Relaxed structures: P6/mmm YSi2(11-20) on P-3m1 Zr5Te6(11-20)

5 cells of YSi2(11-20) on 1 of Zr5Te6(11-20), with [1-100] along [0001]; the film is strained by +2.6% and +1.1% in the plane and −1.7% along its normal. The learned potential PET-MAD placed the film on the substrate, for up to three pairs of terminations. DFT then relaxed up to 6 Å on each side of the interface, with the rest of the substrate held and the rest of the film rigid, and the same atoms of each slab alone.

The interface (60 Si, 36 Te, 30 Y and 30 Zr atoms), relaxed in r2SCAN+rVV10:
156
Lattice="7.1242 0 0 0 20.387 0 0 0 35.84" pbc="T T F"
Te 5.426 2.258 6.568
Te 1.964 4.543 6.607
Te 5.432 8.988 6.628
Te 1.707 11.396 6.632
Te 5.173 15.84 6.603
Te 1.712 18.128 6.566
Zr 0.003 -0.001 7.253
Zr 3.698 6.737 7.259
Zr 3.43 13.659 7.259
Zr 3.565 10.174 8.432
Te 2.178 1.101 8.649
Zr 0.11 3.09 8.558
Zr 7.026 17.297 8.55
Te 5.821 5.689 8.688
Te 1.655 7.901 8.675
Te 5.463 12.483 8.676
Te 1.305 14.701 8.691
Te 4.955 19.29 8.655
Zr 3.664 3.715 8.781
Zr 3.466 16.67 8.773
Zr 0.002 10.194 8.928
Zr 0.006 0.006 10.299
Zr 3.641 6.59 10.437
Zr 3.49 13.809 10.444
Te 5.396 2.311 10.727
Te 1.617 4.529 10.74
Te 5.141 9.144 10.744
Te 1.987 11.25 10.741
Te 5.512 15.87 10.738
Te 1.742 18.086 10.72
Zr 0.008 7.133 10.946
Zr 7.115 13.256 10.946
Zr 3.568 0.012 11.067
Te 5.43 5.52 12.554
Te 2.101 8.07 12.609
Zr 0.011 10.185 12.592
Te 1.496 1.174 12.71
Te 5.057 12.33 12.665
Te 1.772 14.741 12.706
Zr 3.582 17.086 12.662
Te 5.631 19.196 12.695
Zr 3.517 3.339 12.759
Zr 0.015 7.055 14.291
Zr 3.568 20.372 14.372
Zr 3.58 6.438 14.517
Zr 7.072 13.272 14.47
Te 5.452 2.257 14.632
Te 5.219 9.089 14.577
Te 1.933 11.224 14.624
Te 5.454 15.87 14.555
Te 1.523 4.408 14.675
Te 1.705 18.049 14.665
Zr 3.555 13.725 14.812
Zr 0.056 20.366 15.059
Zr 3.672 3.591 16.432
Te 5.555 5.809 16.44
Te 1.787 7.695 16.507
Zr 0.083 10.091 16.498
Zr 3.584 16.865 16.583
Zr 3.553 9.973 16.725
Te 5.355 12.359 16.698
Te 1.584 14.547 16.734
Te 5.156 19.321 16.668
Te 1.987 1.124 16.848
Zr 7.023 16.991 16.775
Zr 6.819 3.201 17.15
Si 5.018 15.592 18.48
Si 4.671 2.686 18.726
Si 6.682 9.573 19.135
Si 4.44 5.101 19.173
Si 6.963 5.293 19.168
Si 4.291 9.466 19.238
Si 6.611 1.36 19.315
Si 6.585 17.488 19.31
Si 4.109 17.706 19.27
Y 1.998 11.515 19.433
Si 4.362 13.468 19.441
Y 1.76 19.529 19.401
Y 2.005 7.37 19.483
Y 2.019 15.553 19.548
Y 1.993 3.21 19.561
Si 3.223 1.14 21.094
Si 0.631 13.492 21.121
Si 3.222 5.342 21.243
Y 5.554 7.318 21.183
Si 0.765 9.426 21.182
Si 0.804 1.232 21.32
Si 0.833 5.289 21.306
Si 3.112 9.427 21.275
Si 0.672 17.532 21.284
Y 5.497 19.571 21.31
Y 5.544 3.299 21.427
Y 5.465 11.461 21.351
Si 3.043 13.528 21.381
Y 5.449 15.539 21.447
Si 3.021 17.576 21.358
Si 4.267 1.221 23.219
Si 6.711 9.389 23.227
Si 6.702 13.474 23.235
Si 6.64 1.236 23.284
Y 1.964 3.255 23.332
Si 4.326 5.335 23.298
Si 6.669 5.354 23.27
Y 1.948 7.364 23.302
Si 4.37 9.396 23.264
Y 1.927 11.47 23.315
Si 4.343 13.49 23.311
Si 4.317 17.561 23.289
Si 6.652 17.593 23.303
Y 1.926 19.598 23.308
Y 1.905 15.518 23.361
Y 5.494 3.284 25.245
Y 5.494 7.362 25.245
Y 5.494 11.439 25.245
Y 5.494 15.517 25.245
Y 5.494 19.594 25.245
Si 0.766 1.25 25.251
Si 3.097 1.242 25.254
Si 0.766 5.327 25.251
Si 3.097 5.319 25.254
Si 0.766 9.404 25.251
Si 3.097 9.397 25.254
Si 0.766 13.482 25.251
Si 3.097 13.474 25.254
Si 0.766 17.559 25.251
Si 3.097 17.552 25.254
Si 4.286 1.249 27.245
Si 6.707 1.244 27.244
Si 4.286 5.327 27.245
Si 6.707 5.321 27.244
Si 4.286 9.404 27.245
Si 6.707 9.399 27.244
Si 4.286 13.481 27.245
Si 6.707 13.476 27.244
Si 4.286 17.559 27.245
Si 6.707 17.553 27.244
Y 1.932 3.282 27.3
Y 1.932 7.359 27.3
Y 1.932 11.437 27.3
Y 1.932 15.514 27.3
Y 1.932 19.592 27.3
Y 5.492 3.285 29.026
Y 5.492 7.363 29.026
Y 5.492 11.44 29.026
Y 5.492 15.518 29.026
Y 5.492 19.595 29.026
Si 0.69 1.24 29.313
Si 3.175 1.245 29.311
Si 0.69 5.317 29.313
Si 3.175 5.323 29.311
Si 0.69 9.395 29.313
Si 3.175 9.4 29.311
Si 0.69 13.472 29.313
Si 3.175 13.478 29.311
Si 0.69 17.55 29.313
Si 3.175 17.555 29.311

The strained slab of P6/mmm YSi2(11-20) alone (60 Si and 30 Y atoms), relaxed in r2SCAN+rVV10:
90
Lattice="7.1242 0 0 0 20.387 0 0 0 24" pbc="T T F"
Si 4.26 1.209 6.966
Si 6.714 1.209 6.966
Si 4.26 5.287 6.966
Si 6.713 5.286 6.966
Si 4.26 9.364 6.966
Si 6.714 9.363 6.966
Si 4.26 13.442 6.966
Si 6.714 13.441 6.966
Si 4.26 17.519 6.966
Si 6.714 17.518 6.966
Y 1.924 3.248 7.212
Y 1.923 7.325 7.212
Y 1.924 11.403 7.212
Y 1.924 15.48 7.212
Y 1.924 19.558 7.212
Si 0.73 1.209 9.013
Si 3.118 1.209 9.012
Y 5.486 3.248 8.986
Si 0.73 5.287 9.013
Si 3.118 5.286 9.012
Y 5.486 7.325 8.986
Si 0.73 9.364 9.013
Si 3.118 9.363 9.012
Y 5.486 11.403 8.986
Si 0.73 13.441 9.013
Si 3.118 13.441 9.012
Y 5.486 15.48 8.986
Si 0.73 17.519 9.013
Si 3.118 17.518 9.012
Y 5.486 19.557 8.986
Si 4.314 1.21 11.016
Si 6.653 1.208 11.015
Y 1.923 3.248 11.032
Si 4.314 5.288 11.016
Si 6.653 5.285 11.015
Y 1.923 7.325 11.032
Si 4.314 9.365 11.016
Si 6.653 9.362 11.015
Y 1.923 11.402 11.032
Si 4.314 13.442 11.016
Si 6.653 13.44 11.015
Y 1.923 15.48 11.032
Si 4.315 17.52 11.017
Si 6.653 17.517 11.015
Y 1.923 19.557 11.032
Si 0.757 1.213 12.983
Si 3.088 1.205 12.986
Y 5.485 3.248 12.977
Si 0.757 5.29 12.983
Si 3.088 5.283 12.986
Y 5.485 7.325 12.977
Si 0.757 9.368 12.983
Si 3.088 9.36 12.986
Y 5.485 11.402 12.977
Si 0.757 13.445 12.983
Si 3.088 13.438 12.986
Y 5.485 15.48 12.977
Si 0.757 17.522 12.983
Si 3.088 17.515 12.986
Y 5.485 19.557 12.977
Si 4.277 1.213 14.977
Si 6.698 1.207 14.976
Y 1.923 3.245 15.032
Si 4.277 5.29 14.977
Si 6.698 5.285 14.976
Y 1.923 7.323 15.032
Si 4.277 9.367 14.977
Si 6.698 9.362 14.976
Y 1.923 11.4 15.032
Si 4.277 13.445 14.977
Si 6.698 13.439 14.976
Y 1.923 15.478 15.032
Si 4.277 17.522 14.977
Si 6.698 17.517 14.976
Y 1.923 19.555 15.032
Y 5.483 3.249 16.758
Y 5.483 7.326 16.758
Y 5.483 11.404 16.758
Y 5.483 15.481 16.758
Y 5.483 19.558 16.758
Si 0.682 1.204 17.045
Si 3.166 1.209 17.043
Si 0.682 5.281 17.045
Si 3.166 5.286 17.043
Si 0.682 9.358 17.045
Si 3.166 9.364 17.043
Si 0.682 13.436 17.045
Si 3.166 13.441 17.043
Si 0.682 17.513 17.045
Si 3.166 17.518 17.043

The interface (60 Si, 36 Te, 30 Y and 30 Zr atoms), relaxed in r2SCAN+rVV10:
156
Lattice="7.1242 0 0 0 20.387 0 0 0 35.84" pbc="T T F"
Te 1.967 1.204 6.748
Te 5.387 12.408 6.749
Te 5.154 19.192 6.742
Te 5.411 5.541 6.753
Te 1.741 7.999 6.765
Te 1.709 14.857 6.763
Zr 3.565 10.209 7.239
Zr 0.001 3.244 7.316
Zr 0.004 17.163 7.316
Zr 3.53 3.494 7.706
Zr 7.122 10.206 7.717
Zr 3.585 16.904 7.706
Zr 0 0.005 8.616
Zr 3.532 6.558 8.843
Zr 3.593 13.835 8.849
Zr 7.109 7.098 9.063
Zr 0.014 13.296 9.061
Zr 3.567 0.013 9.232
Te 5.059 9.054 9.221
Te 2.066 11.342 9.231
Te 5.465 2.229 9.261
Te 1.462 4.581 9.264
Te 5.663 15.82 9.253
Te 1.667 18.174 9.268
Te 2.006 7.986 10.95
Te 5.12 12.403 10.949
Te 1.517 1.192 10.982
Zr 3.473 3.395 11.022
Te 5.375 5.644 10.969
Zr 0.002 10.197 11.025
Te 1.744 14.746 10.973
Zr 3.652 16.981 11.022
Te 5.603 19.197 10.978
Zr 3.564 0.006 12.588
Zr 7.118 7.159 12.804
Te 5.041 9.1 12.828
Te 2.075 11.296 12.825
Zr 0.004 13.238 12.804
Te 5.36 2.274 12.906
Te 1.467 4.501 12.928
Te 5.659 15.889 12.924
Te 1.773 18.115 12.908
Zr 3.556 6.479 13.067
Zr 3.567 13.906 13.068
Zr 0.001 -0.001 13.36
Zr 7.121 10.189 14.455
Zr 3.538 3.648 14.727
Zr 3.591 16.735 14.728
Te 2.115 1.056 15.007
Zr 7.102 2.917 15.046
Te 5.563 5.653 15.027
Te 1.829 7.854 15.035
Te 5.302 12.549 15.04
Te 1.565 14.738 15.025
Zr 0.027 17.467 15.045
Te 5.011 19.328 15.005
Zr 3.548 10.226 15.139
Te 5.573 8.929 16.696
Te 1.506 11.487 16.712
Zr 0.002 20.382 16.664
Te 5.082 2.204 16.845
Te 2.048 18.174 16.848
Te 1.524 4.458 16.964
Te 5.608 15.922 16.965
Zr 3.74 6.393 17.442
Zr 3.397 13.974 17.439
Si 5.093 4.34 18.662
Si 2.04 16.027 18.664
Si 2.302 0.22 18.896
Si 4.829 20.148 18.898
Si 2.319 8.247 18.961
Si 4.827 12.116 18.954
Y 0.101 2.219 19.197
Si 2.804 4.133 19.247
Y 0.083 6.241 19.209
Y 7.056 14.119 19.199
Si 4.329 16.23 19.247
Y 7.026 18.145 19.195
Si 4.699 8.137 19.27
Y 0.004 10.178 19.254
Si 2.458 12.22 19.271
Si 5.932 0.002 20.96
Si 5.873 4.143 20.97
Si 1.165 4.169 21.017
Si 1.258 16.218 20.969
Si 5.967 16.193 21.016
Si 1.198 20.363 20.958
Y 3.59 2.051 21.098
Si 1.24 8.172 21.066
Si 6.008 8.175 21.142
Y 3.571 10.179 21.104
Si 1.13 12.184 21.132
Si 5.899 12.191 21.067
Y 3.54 18.312 21.098
Y 3.575 6.168 21.196
Y 3.56 14.196 21.196
Si 2.374 0.033 23.015
Si 2.37 4.077 23.041
Si 4.737 4.073 23.048
Si 2.393 16.289 23.048
Si 4.759 16.285 23.039
Si 4.753 20.329 23.015
Y 7.11 2.052 23.058
Y 7.117 6.1 23.105
Si 2.411 8.149 23.088
Si 4.75 8.146 23.085
Y 0.005 10.182 23.087
Si 2.378 12.216 23.083
Si 4.718 12.213 23.087
Y 0.016 14.261 23.103
Y 0.02 18.309 23.057
Y 3.566 2.026 25.024
Si 1.169 4.061 25.034
Si 5.962 4.069 25.031
Y 3.566 6.104 25.024
Si 1.169 8.139 25.034
Si 5.962 8.146 25.031
Y 3.566 10.181 25.024
Si 1.169 12.216 25.034
Si 5.962 12.223 25.031
Y 3.566 14.258 25.024
Si 1.169 16.293 25.034
Si 5.962 16.301 25.031
Y 3.566 18.336 25.024
Si 1.169 20.371 25.034
Si 5.962 20.378 25.031
Si 2.358 4.068 27.024
Si 4.779 4.063 27.024
Si 2.358 8.146 27.024
Si 4.779 8.14 27.024
Si 2.358 12.223 27.024
Si 4.779 12.218 27.024
Si 2.358 16.301 27.024
Si 4.779 16.295 27.024
Si 2.358 20.378 27.024
Si 4.779 20.372 27.024
Y 0.004 2.024 27.08
Y 0.004 6.101 27.08
Y 0.004 10.179 27.08
Y 0.004 14.256 27.08
Y 0.004 18.333 27.08
Y 3.564 2.027 28.806
Y 3.564 6.105 28.806
Y 3.564 10.182 28.806
Y 3.564 14.259 28.806
Y 3.564 18.337 28.806
Si 1.247 4.065 29.09
Si 5.887 4.059 29.092
Si 1.247 8.142 29.09
Si 5.887 8.137 29.092
Si 1.247 12.219 29.09
Si 5.887 12.214 29.092
Si 1.247 16.297 29.09
Si 5.887 16.291 29.092
Si 1.247 20.374 29.09
Si 5.887 20.369 29.092
